Relaxed structures from a DFT study of Mo on W's site at the 1/2⟨111⟩ screw dislocation in W (Im-3m)

They can include metastable forms and reference structures, such as a clean host or a free molecule. Learned potentials proposed many of the starting structures, and made any amorphous part.

The defect in the dipole's cell (MoW692), relaxed in PBEsol with the first 510 atoms held:
693
Lattice="27.0911 -24.573 1.3645 27.0911 24.573 -1.3645 0 0 8.1959" pbc="T T T"
W 27.739 21.22 -1.048
W 14.846 12.286 -0.56
W 38.057 12.286 -0.622
W 18.725 10.058 -0.394
W 34.188 10.056 -0.444
W 18.725 14.513 -0.394
W 34.188 14.516 -0.444
W 18.73 5.598 -0.292
W 22.596 7.825 -0.271
W 30.321 7.82 -0.297
W 26.46 10.053 -0.285
W 22.595 12.285 -0.315
W 30.324 12.285 -0.341
W 26.46 14.517 -0.285
W 22.596 16.746 -0.27
W 30.321 16.75 -0.297
W 30.312 3.35 -0.165
W 26.457 5.587 -0.202
W 26.457 18.983 -0.201
W 30.312 21.222 -0.164
W 18.73 1.13 -0.056
W 9.648 3.382 -0.082
W 22.593 3.359 -0.137
W 44.512 5.593 -0.102
W 26.447 1.117 -0.048
W 26.448 23.455 -0.047
W 40.648 3.377 0.072
W 9.663 7.834 0.073
W 34.16 -3.37 0.227
W 14.889 -1.138 0.218
W 38.027 -1.144 0.23
W 40.638 7.83 0.151
W 47.11 -3.366 0.29
W 13.558 5.616 0.33
W 13.552 10.061 0.293
W 4.501 -1.111 0.377
W 43.255 -1.134 0.372
W 50.966 -1.122 0.412
W 36.764 5.599 0.416
W 36.767 10.057 0.356
W 36.767 14.515 0.355
W 14.84 -5.6 0.491
W 8.349 1.134 0.536
W 47.103 1.11 0.531
W 17.436 7.83 0.506
W 32.897 7.823 0.546
W 17.432 12.285 0.46
W 32.9 12.285 0.502
W 32.897 16.749 0.546
W 38.052 -10.062 0.614
W 38.046 -5.617 0.577
W 4.494 3.365 0.618
W 21.306 10.056 0.584
W 29.036 10.053 0.603
W 25.172 12.285 0.616
W 21.306 14.514 0.584
W 29.035 14.518 0.603
W 13.577 1.143 0.677
W 36.715 1.137 0.689
W 17.444 3.369 0.681
W 32.885 3.353 0.693
W 21.307 5.595 0.679
W 29.031 5.586 0.688
W 25.172 7.822 0.658
W 25.172 16.748 0.659
W 21.307 18.976 0.68
W 29.031 18.985 0.689
W 10.966 -7.831 0.756
W 41.941 -7.835 0.835
W 10.956 -3.378 0.835
W 25.167 3.355 0.781
W 43.236 3.365 0.773
W 25.166 21.217 0.783
W 21.302 1.125 0.865
W 29.02 1.113 0.852
W 8.365 5.604 0.854
W 43.219 7.826 0.924
W 7.092 -5.594 1.009
W 41.956 -3.383 0.989
W 17.446 -1.116 1.026
W 32.874 -1.131 0.963
W 45.821 -5.601 1.074
W 39.346 1.143 1.141
W 12.257 3.415 1.137
W 39.347 5.603 1.138
W 12.257 7.837 1.137
W 39.348 10.059 1.138
W 32.874 -18.973 1.198
W 49.684 -3.36 1.23
W 7.067 -1.116 1.246
W 36.739 -3.383 1.285
W 45.821 -1.131 1.311
W 16.141 10.059 1.327
W 35.477 12.286 1.317
W 16.141 14.512 1.328
W 36.754 -7.834 1.438
W 13.556 -3.378 1.437
W 3.211 1.126 1.408
W 49.675 1.114 1.422
W 16.149 5.603 1.419
W 35.477 7.826 1.351
W 35.476 16.746 1.351
W 13.547 -12.287 1.528
W 36.758 -12.287 1.467
W 13.547 -7.831 1.515
W 35.459 3.365 1.501
W 20.017 7.828 1.501
W 23.884 10.054 1.53
W 31.611 10.053 1.461
W 20.015 12.285 1.454
W 27.748 12.285 1.518
W 23.884 14.516 1.531
W 31.611 14.518 1.461
W 20.017 16.743 1.502
W 10.935 1.141 1.594
W 41.98 1.137 1.584
W 7.069 3.37 1.591
W 45.81 3.354 1.582
W 23.882 5.591 1.617
W 31.605 5.588 1.551
W 27.747 7.82 1.56
W 27.747 16.75 1.561
W 23.882 18.98 1.618
W 31.605 18.983 1.552
W 40.643 -10.062 1.658
W 40.648 -5.617 1.696
W 16.163 1.133 1.737
W 31.592 1.111 1.744
W 20.019 3.365 1.655
W 27.739 3.351 1.683
W 27.739 21.22 1.684
W 9.673 -5.6 1.781
W 23.876 1.121 1.778
W 27.728 -23.452 1.859
W 44.527 -7.831 1.871
W 35.441 -1.134 1.903
W 10.956 5.617 1.943
W 41.931 5.599 1.859
W 41.928 10.058 1.919
W 23.865 -21.221 1.955
W 44.535 -3.37 2.048
W 40.669 -1.142 2.046
W 5.793 -3.355 2.058
W 16.145 -3.365 2.138
W 9.624 -1.138 2.056
W 38.057 7.83 2.124
W 38.057 12.286 2.11
W 35.455 -5.603 2.22
W 1.929 -1.114 2.218
W 48.393 -1.127 2.232
W 38.048 3.378 2.202
W 14.85 7.834 2.201
W 14.846 12.286 2.172
W 35.463 -14.513 2.311
W 5.783 1.13 2.329
W 52.247 1.117 2.321
W 18.725 10.058 2.338
W 34.188 10.056 2.288
W 18.725 14.513 2.338
W 34.188 14.516 2.288
W 44.537 1.116 2.394
W 14.865 3.382 2.354
W 48.383 3.351 2.439
W 18.73 5.598 2.44
W 34.182 5.592 2.377
W 30.321 7.82 2.435
W 26.46 10.053 2.447
W 22.595 12.285 2.417
W 30.324 12.285 2.391
W 26.46 14.517 2.447
W 30.321 16.75 2.435
W 39.348 -12.287 2.501
W 12.256 -10.059 2.502
W 39.347 -7.838 2.502
W 12.257 -5.603 2.502
W 39.347 -3.416 2.502
W 12.258 -1.144 2.499
W 26.457 5.587 2.53
W 22.596 7.825 2.461
W 22.596 16.746 2.462
W 26.457 18.983 2.531
W 34.158 1.115 2.613
W 9.648 3.382 2.65
W 22.593 3.359 2.595
W 30.312 3.35 2.567
W 44.512 5.593 2.63
W 30.312 21.222 2.568
W 18.73 1.13 2.676
W 26.447 1.117 2.684
W 26.448 23.455 2.685
W 43.239 -5.604 2.786
W 40.648 3.377 2.804
W 9.663 7.834 2.805
W 26.437 -21.217 2.856
W 8.368 -3.366 2.867
W 40.638 7.83 2.883
W 34.16 -3.37 2.959
W 47.11 -3.366 3.022
W 14.889 -1.138 2.95
W 38.027 -1.144 2.962
W 13.552 10.061 3.025
W 34.168 -16.743 3.132
W 4.501 -1.111 3.109
W 43.255 -1.134 3.104
W 50.966 -1.122 3.144
W 13.558 5.616 3.062
W 36.764 5.599 3.148
W 36.767 10.057 3.088
W 36.767 14.515 3.087
W 14.84 -5.6 3.223
W 17.436 7.83 3.238
W 17.432 12.285 3.192
W 32.9 12.285 3.234
W 38.052 -14.512 3.345
W 38.052 -10.062 3.346
W 38.046 -5.617 3.309
W 8.349 1.134 3.268
W 47.103 1.11 3.263
W 32.897 7.823 3.278
W 21.306 10.056 3.316
W 29.036 10.053 3.335
W 25.172 12.285 3.348
W 21.306 14.514 3.316
W 29.035 14.518 3.335
W 32.897 16.749 3.278
W 13.577 1.143 3.409
W 36.715 1.138 3.421
W 4.494 3.365 3.35
W 17.444 3.369 3.413
W 32.885 3.353 3.425
W 21.307 5.595 3.411
W 29.031 5.586 3.42
W 25.172 7.822 3.39
W 25.172 16.748 3.391
W 21.307 18.976 3.412
W 29.031 18.985 3.421
W 10.966 -7.831 3.488
W 25.167 3.355 3.513
W 43.236 3.365 3.505
W 25.166 21.217 3.515
W 41.941 -7.835 3.567
W 10.956 -3.378 3.567
W 21.302 1.125 3.597
W 29.02 1.113 3.584
W 8.365 5.604 3.586
W 7.092 -5.594 3.741
W 41.956 -3.383 3.721
W 32.874 -1.131 3.695
W 43.219 7.826 3.656
W 29.011 -21.213 3.774
W 45.821 -5.601 3.806
W 17.446 -1.116 3.758
W 32.874 -18.973 3.93
W 39.346 1.143 3.873
W 12.257 3.415 3.869
W 39.347 5.603 3.87
W 12.257 7.837 3.869
W 39.348 10.059 3.87
W 36.739 -3.383 4.017
W 49.684 -3.36 3.962
W 7.067 -1.116 3.978
W 45.821 -1.131 4.042
W 35.477 12.286 4.049
W 3.211 1.126 4.14
W 35.477 7.826 4.083
W 16.141 10.059 4.059
W 16.141 14.512 4.06
W 35.476 16.746 4.083
W 36.758 -12.287 4.199
W 13.547 -7.831 4.247
W 36.754 -7.834 4.17
W 13.556 -3.378 4.169
W 49.675 1.114 4.154
W 35.459 3.365 4.233
W 16.149 5.603 4.151
W 20.017 7.828 4.233
W 31.611 10.053 4.193
W 20.015 12.285 4.186
W 31.611 14.518 4.193
W 20.017 16.743 4.234
W 13.547 -12.287 4.26
W 10.935 1.141 4.326
W 41.98 1.137 4.316
W 7.069 3.37 4.323
W 45.811 3.354 4.314
W 23.882 5.591 4.349
W 31.605 5.588 4.283
W 27.747 7.82 4.292
W 23.884 10.054 4.262
W 27.748 12.285 4.25
W 23.884 14.516 4.263
W 27.747 16.75 4.293
W 31.605 18.983 4.283
W 40.643 -10.062 4.39
W 40.648 -5.617 4.428
W 20.019 3.365 4.387
W 27.739 3.351 4.415
W 23.882 18.98 4.35
W 27.739 21.22 4.416
W 9.673 -5.6 4.513
W 16.163 1.133 4.469
W 23.876 1.121 4.51
W 31.592 1.111 4.475
W 27.728 -23.452 4.591
W 44.527 -7.831 4.603
W 35.441 -1.134 4.635
W 41.931 5.599 4.591
W 23.865 -21.221 4.687
W 10.956 5.617 4.675
W 41.928 10.058 4.651
W 5.793 -3.355 4.79
W 44.535 -3.37 4.78
W 9.624 -1.138 4.788
W 40.669 -1.142 4.778
W 38.057 12.286 4.842
W 16.145 -3.365 4.87
W 38.048 3.378 4.934
W 14.85 7.834 4.933
W 38.057 7.83 4.856
W 14.846 12.286 4.904
W 35.463 -14.513 5.043
W 35.455 -5.603 4.952
W 1.929 -1.114 4.95
W 48.393 -1.127 4.964
W 34.188 10.056 5.02
W 34.188 14.516 5.02
W 5.783 1.13 5.061
W 44.537 1.116 5.126
W 52.247 1.117 5.053
W 14.865 3.382 5.086
W 34.182 5.592 5.109
W 18.725 10.058 5.07
W 22.595 12.285 5.149
W 30.324 12.285 5.123
W 18.725 14.513 5.07
W 39.348 -12.287 5.233
W 12.256 -10.059 5.234
W 39.347 -7.838 5.234
W 12.257 -5.603 5.234
W 39.347 -3.416 5.234
W 12.258 -1.144 5.231
W 48.383 3.351 5.171
W 18.73 5.598 5.172
W 22.596 7.825 5.193
W 30.321 7.82 5.167
W 26.46 10.053 5.179
W 26.46 14.517 5.179
W 22.596 16.746 5.194
W 30.321 16.75 5.167
W 34.158 1.115 5.345
W 22.593 3.359 5.327
W 30.312 3.35 5.299
W 26.457 5.587 5.262
W 26.457 18.983 5.263
W 30.312 21.222 5.3
W 18.73 1.13 5.408
W 26.447 1.117 5.416
W 9.648 3.382 5.382
W 44.512 5.593 5.362
W 26.448 23.455 5.417
W 43.239 -5.604 5.518
W 40.648 3.377 5.536
W 9.663 7.834 5.537
W 26.437 -21.217 5.588
W 8.368 -3.366 5.599
W 40.638 7.83 5.615
W 34.16 -3.37 5.691
W 14.889 -1.138 5.682
W 38.027 -1.144 5.694
W 47.11 -3.366 5.754
W 4.501 -1.111 5.841
W 43.255 -1.134 5.836
W 13.558 5.616 5.794
W 13.552 10.061 5.757
W 36.767 10.057 5.819
W 36.767 14.515 5.819
W 34.168 -16.743 5.864
W 50.966 -1.122 5.876
W 36.764 5.599 5.88
W 17.432 12.285 5.924
W 14.84 -5.6 5.955
W 38.046 -5.617 6.041
W 8.349 1.134 6
W 47.103 1.11 5.995
W 17.436 7.83 5.97
W 32.897 7.823 6.01
W 21.306 10.056 6.048
W 32.9 12.285 5.966
W 21.306 14.514 6.048
W 32.897 16.749 6.01
W 38.052 -14.512 6.077
W 38.052 -10.062 6.078
W 13.577 1.143 6.141
W 4.494 3.365 6.082
W 17.444 3.369 6.145
W 21.307 5.595 6.143
W 25.172 7.822 6.122
W 29.036 10.053 6.067
W 25.172 12.285 6.08
W 29.035 14.518 6.067
W 25.172 16.748 6.123
W 21.307 18.976 6.144
W 10.966 -7.831 6.22
W 36.715 1.138 6.153
W 25.167 3.355 6.245
W 32.885 3.353 6.157
W 43.236 3.365 6.237
W 29.031 5.586 6.152
W 29.031 18.985 6.153
W 25.166 21.217 6.247
W 41.941 -7.835 6.299
W 10.956 -3.378 6.299
W 21.302 1.125 6.329
W 29.02 1.113 6.316
W 8.365 5.604 6.318
W 32.874 -1.131 6.427
W 43.219 7.826 6.388
W 29.011 -21.213 6.506
W 7.092 -5.594 6.473
W 45.821 -5.601 6.538
W 41.956 -3.383 6.453
W 17.446 -1.116 6.49
W 39.346 1.143 6.604
W 12.257 3.415 6.601
W 39.347 5.603 6.602
W 12.257 7.837 6.601
W 39.348 10.059 6.602
W 32.874 -18.973 6.662
W 36.739 -3.383 6.749
W 49.684 -3.36 6.693
W 7.067 -1.116 6.71
W 45.821 -1.131 6.774
W 35.477 7.826 6.815
W 16.141 10.059 6.791
W 35.477 12.286 6.781
W 16.141 14.512 6.792
W 35.476 16.746 6.815
W 36.758 -12.287 6.931
W 36.754 -7.834 6.902
W 13.556 -3.378 6.901
W 3.211 1.126 6.872
W 49.675 1.114 6.886
W 16.149 5.603 6.883
W 31.611 10.053 6.925
W 20.015 12.285 6.918
W 31.611 14.518 6.926
W 13.547 -12.287 6.992
W 13.547 -7.831 6.979
W 41.98 1.137 7.048
W 35.459 3.365 6.965
W 45.81 3.354 7.046
W 31.605 5.588 7.015
W 20.017 7.828 6.965
W 27.747 7.82 7.024
W 23.884 10.054 6.994
W 27.748 12.285 6.982
W 23.884 14.516 6.995
W 20.017 16.743 6.966
W 27.747 16.75 7.025
W 31.605 18.983 7.016
W 40.643 -10.062 7.122
W 10.935 1.141 7.058
W 7.069 3.37 7.055
W 20.019 3.365 7.119
W 27.739 3.351 7.147
W 23.882 5.591 7.081
W 23.882 18.98 7.082
W 9.673 -5.6 7.245
W 40.648 -5.617 7.16
W 16.163 1.133 7.201
W 23.876 1.121 7.242
W 31.592 1.111 7.208
W 27.728 -23.452 7.323
W 44.527 -7.831 7.335
W 41.931 5.599 7.323
W 23.865 -21.221 7.419
W 35.441 -1.134 7.367
W 10.956 5.617 7.407
W 41.928 10.058 7.383
W 5.793 -3.355 7.522
W 44.535 -3.37 7.512
W 9.624 -1.138 7.52
W 40.669 -1.142 7.51
W 16.145 -3.365 7.602
W 38.057 7.83 7.588
W 35.455 -5.603 7.684
W 1.929 -1.114 7.682
W 48.393 -1.127 7.696
W 38.048 3.378 7.666
W 14.85 7.834 7.665
W 35.463 -14.513 7.775
W 5.783 1.13 7.793
W 52.247 1.117 7.785
W 14.865 3.382 7.819
W 34.182 5.592 7.841
W 44.537 1.116 7.858
W 48.383 3.351 7.903
W 39.348 -12.287 7.966
W 12.256 -10.059 7.966
W 39.347 -7.838 7.966
W 12.257 -5.603 7.966
W 39.347 -3.416 7.966
W 12.258 -1.144 7.963
W 34.158 1.115 8.077
W 43.239 -5.604 8.25
W 26.437 -21.217 8.32
W 8.368 -3.366 8.331
W 34.168 -16.743 8.596
W 38.052 -14.512 8.809
W 29.011 -21.213 9.238
W 18.72 -3.354 0.214
W 47.09 5.589 0.723
W 29.011 -3.36 1.044
W 25.157 -1.118 0.955
W 25.147 -18.984 1.108
W 25.147 -5.59 1.109
W 21.292 -3.352 1.071
W 21.283 -16.751 1.204
W 29.009 -16.747 1.177
W 25.144 -14.516 1.191
W 21.281 -12.286 1.248
W 29.008 -12.285 1.222
Mo 25.144 -10.055 1.191
W 21.285 -7.822 1.204
W 29.007 -7.827 1.178
W 32.874 -5.599 1.199
W 32.879 -14.514 1.301
W 32.879 -10.059 1.301
W 17.422 -5.593 1.262
W 17.416 -14.516 1.351
W 17.417 -10.056 1.35
W 20.012 -1.112 1.896
W 27.729 -1.122 1.861
W 27.722 -18.98 2.021
W 27.721 -5.592 2.022
W 23.865 -3.353 1.955
W 31.585 -3.366 1.984
W 23.858 -16.751 2.078
W 31.587 -16.744 2.137
W 27.72 -14.516 2.108
W 23.857 -12.284 2.119
W 27.717 -10.055 2.107
W 23.859 -7.824 2.078
W 31.586 -7.829 2.138
W 19.999 -5.589 2.087
W 19.993 -14.518 2.177
W 31.589 -12.286 2.185
W 19.994 -10.054 2.178
W 16.127 -12.286 2.322
W 35.463 -10.06 2.312
W 16.128 -7.827 2.288
W 22.584 -1.114 2.787
W 30.302 -1.126 2.774
W 22.574 -5.589 2.95
W 18.72 -3.354 2.946
W 26.437 -3.356 2.858
W 22.573 -18.986 2.95
W 30.297 -18.976 2.959
W 26.433 -16.749 2.98
W 22.569 -14.517 3.035
W 26.432 -12.286 3.023
W 22.569 -10.054 3.036
W 26.432 -7.823 2.98
W 30.296 -5.596 2.96
W 18.707 -16.75 3.093
W 30.298 -14.515 3.055
W 18.705 -12.286 3.137
W 30.296 -10.057 3.054
W 18.707 -7.824 3.093
W 34.168 -7.831 3.134
W 34.172 -12.286 3.179
W 14.837 -10.058 3.283
W 47.09 5.589 3.455
W 25.157 -1.118 3.687
W 25.147 -18.984 3.84
W 25.147 -5.589 3.84
W 21.293 -3.352 3.803
W 29.011 -3.36 3.776
W 21.283 -16.751 3.936
W 29.009 -16.747 3.909
W 25.144 -14.517 3.923
W 25.144 -10.055 3.922
W 21.283 -7.822 3.936
W 29.008 -7.826 3.91
W 32.874 -5.599 3.931
W 32.879 -14.514 4.033
W 21.281 -12.286 3.98
W 29.009 -12.286 3.954
W 32.878 -10.059 4.033
W 17.422 -5.593 3.994
W 17.416 -14.516 4.083
W 17.417 -10.056 4.082
W 20.012 -1.112 4.628
W 27.729 -1.122 4.593
W 23.865 -3.352 4.687
W 31.585 -3.366 4.716
W 27.722 -18.98 4.753
W 23.857 -16.751 4.81
W 27.72 -14.516 4.84
W 27.719 -10.055 4.839
W 23.858 -7.823 4.81
W 19.999 -5.589 4.819
W 27.721 -5.592 4.754
W 31.587 -16.744 4.869
W 19.993 -14.519 4.909
W 23.856 -12.286 4.851
W 31.589 -12.286 4.917
W 19.994 -10.054 4.91
W 31.587 -7.829 4.87
W 35.463 -10.06 5.044
W 16.128 -7.827 5.02
W 16.127 -12.286 5.054
W 22.584 -1.114 5.519
W 30.302 -1.126 5.506
W 26.437 -3.356 5.59
W 22.573 -18.986 5.682
W 30.297 -18.976 5.691
W 26.433 -16.749 5.712
W 26.432 -7.824 5.713
W 22.574 -5.588 5.682
W 30.297 -5.596 5.692
W 18.72 -3.354 5.678
W 18.707 -16.749 5.825
W 22.569 -14.519 5.767
W 30.298 -14.515 5.787
W 26.431 -12.285 5.755
W 22.57 -10.054 5.769
W 30.298 -10.057 5.786
W 18.707 -7.823 5.825
W 18.704 -12.286 5.869
W 34.172 -12.286 5.911
W 34.168 -7.831 5.865
W 14.837 -10.058 6.015
W 47.09 5.589 6.187
W 25.157 -1.118 6.419
W 21.292 -3.351 6.535
W 29.011 -3.36 6.508
W 25.147 -18.984 6.572
W 29.008 -16.746 6.641
W 29.008 -7.826 6.642
W 25.147 -5.589 6.572
W 21.283 -16.751 6.668
W 25.144 -14.517 6.655
W 21.28 -12.286 6.712
W 29.009 -12.286 6.686
W 25.144 -10.055 6.657
W 21.284 -7.822 6.668
W 17.422 -5.593 6.726
W 32.874 -5.599 6.663
W 17.416 -14.516 6.815
W 32.879 -14.514 6.765
W 17.417 -10.056 6.815
W 32.879 -10.059 6.765
W 27.729 -1.122 7.325
W 23.865 -3.353 7.419
W 31.585 -3.366 7.448
W 20.012 -1.112 7.36
W 27.722 -18.98 7.485
W 23.857 -16.751 7.542
W 23.857 -7.822 7.543
W 27.721 -5.593 7.486
W 31.587 -16.744 7.601
W 19.993 -14.518 7.641
W 27.719 -14.516 7.572
W 23.856 -12.286 7.584
W 31.589 -12.286 7.649
W 19.995 -10.054 7.642
W 27.72 -10.055 7.572
W 31.587 -7.829 7.602
W 19.999 -5.589 7.551
W 16.127 -12.286 7.786
W 35.464 -10.06 7.776
W 16.128 -7.827 7.752
W 30.302 -1.126 8.238
W 26.437 -3.356 8.322
W 22.584 -1.114 8.251
W 22.573 -18.986 8.414
W 30.297 -18.976 8.423
W 26.432 -16.748 8.444
W 26.431 -7.826 8.446
W 22.574 -5.588 8.414
W 30.296 -5.596 8.424
W 22.569 -14.519 8.499
W 30.298 -14.515 8.519
W 26.43 -12.283 8.488
W 22.572 -10.054 8.501
W 30.297 -10.057 8.519
W 18.707 -16.75 8.557
W 18.705 -12.286 8.601
W 34.172 -12.286 8.643
W 18.708 -7.823 8.557
W 34.168 -7.831 8.598
W 14.837 -10.058 8.747
